Relaxed structures from a DFT study of the reaction N2H4 → NHNH2* + H* (dissociative adsorption) on bare W(110)

They can include metastable forms and reference structures, such as a clean host or a free molecule. Learned potentials proposed many of the starting structures, and made any amorphous part.

A slab (H4N2W64), relaxed in r2SCAN+rVV10 with the first 32 atoms held:
70
Lattice="10.9511 0 0 -3.6504 10.3248 0 0 0 22.5" pbc="T T F"
W 0.913 1.291 6
W 3.65 1.291 6
W 6.388 1.291 6
W 9.126 1.291 6
W 0 3.872 6
W 2.738 3.872 6
W 5.475 3.872 6
W 8.213 3.872 6
W -0.913 6.453 6
W 1.825 6.453 6
W 4.563 6.453 6
W 7.301 6.453 6
W -1.825 9.034 6
W 0.913 9.034 6
W 3.65 9.034 6
W 6.388 9.034 6
W 0 0 8.235
W 2.738 0 8.235
W 5.476 0 8.235
W 8.213 0 8.235
W -0.913 2.581 8.235
W 1.825 2.581 8.235
W 4.563 2.581 8.235
W 7.301 2.581 8.235
W -1.825 5.162 8.235
W 0.913 5.162 8.235
W 3.65 5.162 8.235
W 6.388 5.162 8.235
W -2.738 7.744 8.235
W 0 7.744 8.235
W 2.738 7.744 8.235
W 5.475 7.744 8.235
W 0.911 1.292 10.47
W 3.66 1.287 10.485
W 6.378 1.294 10.485
W 9.128 1.289 10.47
W 0.003 3.873 10.478
W 2.749 3.865 10.483
W 5.474 3.881 10.474
W 8.217 3.875 10.474
W -0.913 6.452 10.481
W 1.827 6.451 10.476
W 4.562 6.455 10.476
W 7.301 6.454 10.481
W -1.829 9.031 10.474
W 0.914 9.025 10.474
W 3.639 9.041 10.483
W 6.385 9.034 10.478
W 8.22 0.021 12.643
W 10.941 0.002 12.644
W -0.902 2.579 12.644
W 1.819 2.56 12.643
W 7.341 2.608 12.6
W 0.918 5.158 12.644
W 3.656 5.159 12.644
W 6.398 5.172 12.641
W -0.01 7.734 12.641
W 2.732 7.747 12.644
W 5.47 7.748 12.644
W -0.953 10.298 12.601
W 4.538 2.602 12.721
W -1.821 5.168 12.652
W 8.21 7.738 12.652
W 1.85 10.304 12.721
N 5.11 0.564 14.888
N 4.929 2.017 14.888
H 4.226 0.144 15.173
H 5.813 2.438 15.173
H 5.834 0.292 15.553
H 4.206 2.289 15.553

A slab (H4N2W64), relaxed in r2SCAN+rVV10 with the first 32 atoms held:
70
Lattice="10.9511 0 0 -3.6504 10.3248 0 0 0 22.5" pbc="T T F"
W 0.913 1.291 6
W 3.65 1.291 6
W 6.388 1.291 6
W 9.126 1.291 6
W 0 3.872 6
W 2.738 3.872 6
W 5.475 3.872 6
W 8.213 3.872 6
W -0.913 6.453 6
W 1.825 6.453 6
W 4.563 6.453 6
W 7.301 6.453 6
W -1.825 9.034 6
W 0.913 9.034 6
W 3.65 9.034 6
W 6.388 9.034 6
W 0 0 8.235
W 2.738 0 8.235
W 5.476 0 8.235
W 8.213 0 8.235
W -0.913 2.581 8.235
W 1.825 2.581 8.235
W 4.563 2.581 8.235
W 7.301 2.581 8.235
W -1.825 5.162 8.235
W 0.913 5.162 8.235
W 3.65 5.162 8.235
W 6.388 5.162 8.235
W -2.738 7.744 8.235
W 0 7.744 8.235
W 2.738 7.744 8.235
W 5.475 7.744 8.235
W 0.907 1.285 10.473
W 3.639 1.29 10.478
W 6.392 1.288 10.471
W 9.125 1.29 10.48
W 0.004 3.861 10.479
W 2.738 3.872 10.482
W 5.472 3.883 10.478
W 8.213 3.872 10.474
W -0.917 6.456 10.471
W 1.837 6.454 10.478
W 4.568 6.459 10.473
W 7.302 6.453 10.48
W -1.826 9.034 10.48
W 0.912 9.034 10.473
W 3.651 9.035 10.48
W 6.388 9.034 10.48
W 0.006 0.007 12.647
W 2.746 0.005 12.638
W -0.909 2.59 12.641
W 4.612 2.552 12.593
W 0.864 5.192 12.593
W 6.385 5.154 12.641
W 2.73 7.739 12.637
W 5.47 7.737 12.646
W 8.21 7.746 12.64
W 4.566 10.323 12.64
W 1.845 2.625 12.735
W 7.312 2.578 12.651
W 3.63 5.119 12.735
W 9.115 5.166 12.651
W -0.004 7.748 12.651
W 1.829 10.32 12.652
N 2.402 3.215 14.913
N 3.075 4.529 14.913
H 3.089 2.523 15.217
H 2.388 5.221 15.217
H 1.638 3.223 15.592
H 3.839 4.521 15.591

A slab (H4N2W64), relaxed in r2SCAN+rVV10 with the first 32 atoms held:
70
Lattice="10.9511 0 0 -3.6504 10.3248 0 0 0 22.5" pbc="T T F"
W 0.913 1.291 6
W 3.65 1.291 6
W 6.388 1.291 6
W 9.126 1.291 6
W 0 3.872 6
W 2.738 3.872 6
W 5.475 3.872 6
W 8.213 3.872 6
W -0.913 6.453 6
W 1.825 6.453 6
W 4.563 6.453 6
W 7.301 6.453 6
W -1.825 9.034 6
W 0.913 9.034 6
W 3.65 9.034 6
W 6.388 9.034 6
W 0 0 8.235
W 2.738 0 8.235
W 5.476 0 8.235
W 8.213 0 8.235
W -0.913 2.581 8.235
W 1.825 2.581 8.235
W 4.563 2.581 8.235
W 7.301 2.581 8.235
W -1.825 5.162 8.235
W 0.913 5.162 8.235
W 3.65 5.162 8.235
W 6.388 5.162 8.235
W -2.738 7.744 8.235
W 0 7.744 8.235
W 2.738 7.744 8.235
W 5.475 7.744 8.235
W 0.911 1.292 10.48
W 3.65 1.29 10.478
W 6.388 1.287 10.475
W 9.126 1.292 10.475
W -0.002 3.872 10.477
W 2.735 3.872 10.476
W 5.473 3.869 10.474
W 8.2 3.881 10.484
W 4.577 6.443 10.485
W -0.909 6.453 10.477
W 1.827 6.453 10.477
W 7.302 6.455 10.474
W -1.824 9.035 10.477
W 0.913 9.033 10.481
W 3.65 9.032 10.476
W 6.387 9.037 10.475
W -0.002 0.004 12.642
W 2.738 0.001 12.648
W 1.822 2.583 12.643
W 4.557 2.571 12.633
W 7.295 2.562 12.62
W 10.032 2.583 12.645
W -1.811 5.17 12.63
W 0.914 5.162 12.644
W 3.643 5.153 12.631
W 0.003 7.745 12.645
W 2.743 7.74 12.645
W -2.731 7.758 12.625
W 5.483 7.759 12.627
W 1.826 10.321 12.644
W 4.564 10.324 12.643
W 6.385 5.161 12.772
N 6.474 5.124 15.025
H 6.007 4.286 15.362
H 8.294 4.4 15.361
H 5.923 5.9 15.386
H 8.218 6.015 15.369
N 7.75 5.182 15.737

A slab (H4N2W64), relaxed in r2SCAN+rVV10 with the first 32 atoms held:
70
Lattice="10.9511 0 0 -3.6504 10.3248 0 0 0 22.5" pbc="T T F"
W 0.913 1.291 6
W 3.65 1.291 6
W 6.388 1.291 6
W 9.126 1.291 6
W 0 3.872 6
W 2.738 3.872 6
W 5.476 3.872 6
W 8.213 3.872 6
W -0.913 6.453 6
W 1.825 6.453 6
W 4.563 6.453 6
W 7.301 6.453 6
W -1.825 9.034 6
W 0.913 9.034 6
W 3.65 9.034 6
W 6.388 9.034 6
W 0 0 8.235
W 2.738 0 8.235
W 5.476 0 8.235
W 8.213 0 8.235
W -0.913 2.581 8.235
W 1.825 2.581 8.235
W 4.563 2.581 8.235
W 7.301 2.581 8.235
W -1.825 5.162 8.235
W 0.913 5.162 8.235
W 3.65 5.162 8.235
W 6.388 5.162 8.235
W -2.738 7.744 8.235
W 0 7.744 8.235
W 2.738 7.744 8.235
W 5.476 7.744 8.235
W 0.903 1.288 10.474
W 3.644 1.298 10.485
W 6.378 1.299 10.482
W 9.123 1.291 10.476
W 0.01 3.863 10.482
W 2.744 3.864 10.485
W 5.484 3.874 10.473
W 8.216 3.871 10.476
W -0.912 6.45 10.477
W 1.823 6.454 10.469
W 4.565 6.457 10.474
W 7.302 6.453 10.48
W -1.827 9.03 10.474
W 0.915 9.033 10.469
W 3.65 9.037 10.477
W 6.387 9.034 10.48
W 8.207 0.004 12.643
W -0.908 2.577 12.644
W 7.296 2.586 12.643
W -1.819 5.159 12.643
W 0.931 5.175 12.642
W 3.662 5.21 12.6
W 6.394 5.175 12.64
W 0.005 7.735 12.644
W 2.733 7.753 12.644
W -0.924 10.278 12.6
W 1.808 10.312 12.643
W 7.295 10.312 12.64
W 1.797 2.598 12.72
W 4.591 2.564 12.72
W 5.481 7.748 12.652
W 8.209 7.738 12.652
N 2.479 2.424 14.887
N 3.909 2.738 14.888
H 2.377 1.451 15.171
H 4.011 3.711 15.172
H 4.406 2.146 15.553
H 1.981 3.016 15.552

A slab (H4N2W64), relaxed in r2SCAN+rVV10 with the first 32 atoms held:
70
Lattice="10.9511 0 0 -3.6504 10.3248 0 0 0 22.5" pbc="T T F"
W 0.913 1.291 6
W 3.65 1.291 6
W 6.388 1.291 6
W 9.126 1.291 6
W 0 3.872 6
W 2.738 3.872 6
W 5.475 3.872 6
W 8.213 3.872 6
W -0.913 6.453 6
W 1.825 6.453 6
W 4.563 6.453 6
W 7.301 6.453 6
W -1.825 9.034 6
W 0.913 9.034 6
W 3.65 9.034 6
W 6.388 9.034 6
W 0 0 8.235
W 2.738 0 8.235
W 5.476 0 8.235
W 8.213 0 8.235
W -0.913 2.581 8.235
W 1.825 2.581 8.235
W 4.563 2.581 8.235
W 7.301 2.581 8.235
W -1.825 5.162 8.235
W 0.913 5.162 8.235
W 3.65 5.162 8.235
W 6.388 5.162 8.235
W -2.738 7.744 8.235
W 0 7.744 8.235
W 2.738 7.744 8.235
W 5.475 7.744 8.235
W 0.9 1.287 10.472
W 3.639 1.293 10.483
W 6.388 1.296 10.475
W 9.124 1.291 10.477
W 0.003 3.861 10.48
W 2.742 3.87 10.503
W 5.468 3.879 10.493
W 8.213 3.867 10.475
W -0.915 6.453 10.472
W 1.831 6.451 10.474
W 4.566 6.468 10.465
W 7.299 6.456 10.477
W -1.827 9.031 10.48
W 0.913 9.036 10.467
W 3.652 9.037 10.472
W 6.388 9.036 10.481
W 0.003 0.011 12.641
W 8.207 0.007 12.636
W -0.899 2.589 12.644
W -1.825 5.159 12.639
W 0.871 5.181 12.629
W 6.389 5.185 12.643
W -0.002 7.74 12.642
W 2.728 7.741 12.634
W 5.471 7.744 12.637
W 8.199 7.741 12.641
W -0.919 10.297 12.62
W 1.814 10.316 12.635
W 4.562 2.515 12.706
W 1.829 2.614 12.722
W 7.302 2.576 12.653
W 3.603 5.218 12.705
H 6.029 3.498 13.752
N 3.261 2.933 14.362
N 3.436 4.319 14.778
H 3.279 2.314 15.17
H 2.626 4.645 15.304
H 4.274 4.404 15.355

A slab (H4N2W64), relaxed in r2SCAN+rVV10 with the first 32 atoms held:
70
Lattice="10.9511 0 0 -3.6504 10.3248 0 0 0 22.5" pbc="T T F"
W 0.913 1.291 6
W 3.65 1.291 6
W 6.388 1.291 6
W 9.126 1.291 6
W 0 3.872 6
W 2.738 3.872 6
W 5.475 3.872 6
W 8.213 3.872 6
W -0.913 6.453 6
W 1.825 6.453 6
W 4.563 6.453 6
W 7.301 6.453 6
W -1.825 9.034 6
W 0.913 9.034 6
W 3.65 9.034 6
W 6.388 9.034 6
W 0 0 8.235
W 2.738 0 8.235
W 5.476 0 8.235
W 8.213 0 8.235
W -0.913 2.581 8.235
W 1.825 2.581 8.235
W 4.563 2.581 8.235
W 7.301 2.581 8.235
W -1.825 5.162 8.235
W 0.913 5.162 8.235
W 3.65 5.162 8.235
W 6.388 5.162 8.235
W -2.738 7.744 8.235
W 0 7.744 8.235
W 2.738 7.744 8.235
W 5.475 7.744 8.235
W 0.912 1.292 10.48
W 3.648 1.294 10.48
W 6.391 1.288 10.479
W 9.125 1.288 10.473
W -0.001 3.869 10.472
W 2.733 3.871 10.478
W 5.475 3.859 10.476
W 8.204 3.868 10.482
W 4.567 6.447 10.487
W -0.918 6.46 10.475
W 1.825 6.456 10.466
W 7.296 6.46 10.499
W -1.811 9.044 10.463
W 0.914 9.036 10.474
W 3.657 9.034 10.473
W 6.396 9.03 10.489
W 0 0.009 12.627
W 2.743 0.011 12.632
W 1.831 2.584 12.647
W 10.038 2.576 12.645
W -1.795 5.129 12.625
W 0.9 5.163 12.644
W 3.598 5.158 12.62
W -0.01 7.737 12.634
W 2.731 7.73 12.64
W 1.838 10.317 12.631
W 4.574 10.318 12.644
W 4.556 2.592 12.658
W 7.314 2.593 12.66
W 6.411 5.182 12.73
W -2.701 7.731 12.704
W 5.412 7.735 12.693
H 6.039 3.469 13.783
N 6.215 6.657 14.36
N 7.471 7.271 14.778
H 5.621 6.48 15.168
H 8.041 6.612 15.307
H 7.278 8.097 15.344

A slab (H4N2W64), relaxed in r2SCAN+rVV10 with the first 32 atoms held:
70
Lattice="10.9511 0 0 -3.6504 10.3248 0 0 0 22.5" pbc="T T F"
W 0.913 1.291 6
W 3.65 1.291 6
W 6.388 1.291 6
W 9.126 1.291 6
W 0 3.872 6
W 2.738 3.872 6
W 5.475 3.872 6
W 8.213 3.872 6
W -0.913 6.453 6
W 1.825 6.453 6
W 4.563 6.453 6
W 7.301 6.453 6
W -1.825 9.034 6
W 0.913 9.034 6
W 3.65 9.034 6
W 6.388 9.034 6
W 0 0 8.235
W 2.738 0 8.235
W 5.476 0 8.235
W 8.213 0 8.235
W -0.913 2.581 8.235
W 1.825 2.581 8.235
W 4.563 2.581 8.235
W 7.301 2.581 8.235
W -1.825 5.162 8.235
W 0.913 5.162 8.235
W 3.65 5.162 8.235
W 6.388 5.162 8.235
W -2.738 7.744 8.235
W 0 7.744 8.235
W 2.738 7.744 8.235
W 5.475 7.744 8.235
W 0.912 1.294 10.472
W 3.658 1.282 10.486
W 6.383 1.293 10.501
W 9.123 1.301 10.481
W 0.002 3.872 10.478
W 2.74 3.867 10.479
W 5.488 3.868 10.486
W 8.226 3.874 10.469
W -0.913 6.453 10.478
W 1.824 6.451 10.473
W 4.56 6.454 10.467
W 7.302 6.457 10.478
W -1.826 9.034 10.479
W 0.909 9.019 10.46
W 3.643 9.037 10.475
W 6.389 9.035 10.475
W 0.008 0.009 12.64
W 10.027 2.582 12.647
W 0.894 5.176 12.634
W 6.404 5.195 12.619
W 9.119 5.153 12.643
W -2.735 7.744 12.644
W -0.005 7.747 12.636
W 2.737 7.745 12.634
W 5.468 7.745 12.64
W -0.913 10.32 12.624
W 4.6 10.309 12.625
W 1.831 2.581 12.663
W 4.564 2.626 12.689
W 7.3 2.558 12.725
W 3.656 5.184 12.658
W 1.847 10.288 12.706
H 3.264 3.509 13.779
N 5.879 2.232 14.358
N 5.712 0.847 14.78
H 5.838 2.852 15.164
H 6.527 0.524 15.302
H 4.876 0.76 15.357

A slab (H4N2W64), relaxed in r2SCAN+rVV10 with the first 32 atoms held:
70
Lattice="10.9511 0 0 -3.6504 10.3248 0 0 0 22.5" pbc="T T F"
W 0.913 1.291 6
W 3.65 1.291 6
W 6.388 1.291 6
W 9.126 1.291 6
W 0 3.872 6
W 2.738 3.872 6
W 5.476 3.872 6
W 8.213 3.872 6
W -0.913 6.453 6
W 1.825 6.453 6
W 4.563 6.453 6
W 7.301 6.453 6
W -1.825 9.034 6
W 0.913 9.034 6
W 3.65 9.034 6
W 6.388 9.034 6
W 0 0 8.235
W 2.738 0 8.235
W 5.476 0 8.235
W 8.213 0 8.235
W -0.913 2.581 8.235
W 1.825 2.581 8.235
W 4.563 2.581 8.235
W 7.301 2.581 8.235
W -1.825 5.162 8.235
W 0.913 5.162 8.235
W 3.65 5.162 8.235
W 6.388 5.162 8.235
W -2.738 7.744 8.235
W 0 7.744 8.235
W 2.738 7.744 8.235
W 5.476 7.744 8.235
W 0.92 1.284 10.488
W 3.643 1.293 10.499
W 6.388 1.3 10.482
W 9.127 1.292 10.473
W 0.002 3.866 10.473
W 2.745 3.869 10.487
W 5.488 3.877 10.476
W 8.218 3.87 10.48
W -0.914 6.451 10.474
W 1.822 6.453 10.466
W 4.563 6.457 10.478
W 7.297 6.454 10.48
W -1.83 9.018 10.463
W 0.904 9.038 10.476
W 3.652 9.036 10.472
W 6.387 9.034 10.479
W 8.219 0.003 12.645
W -0.902 2.574 12.644
W -1.813 5.154 12.631
W 0.924 5.172 12.639
W 3.638 5.214 12.62
W 5.475 7.736 12.647
W 8.204 7.736 12.633
W 0.002 7.756 12.633
W 2.733 7.755 12.645
W 1.866 10.308 12.626
W 7.292 10.322 12.627
W 1.812 2.644 12.693
W 4.552 2.554 12.731
W 7.295 2.566 12.66
W 6.376 5.165 12.659
W -0.888 10.294 12.703
H 6.045 3.476 13.783
N 3.097 2.245 14.361
N 2.936 0.856 14.778
H 3.065 2.864 15.169
H 3.748 0.537 15.307
H 2.093 0.763 15.344
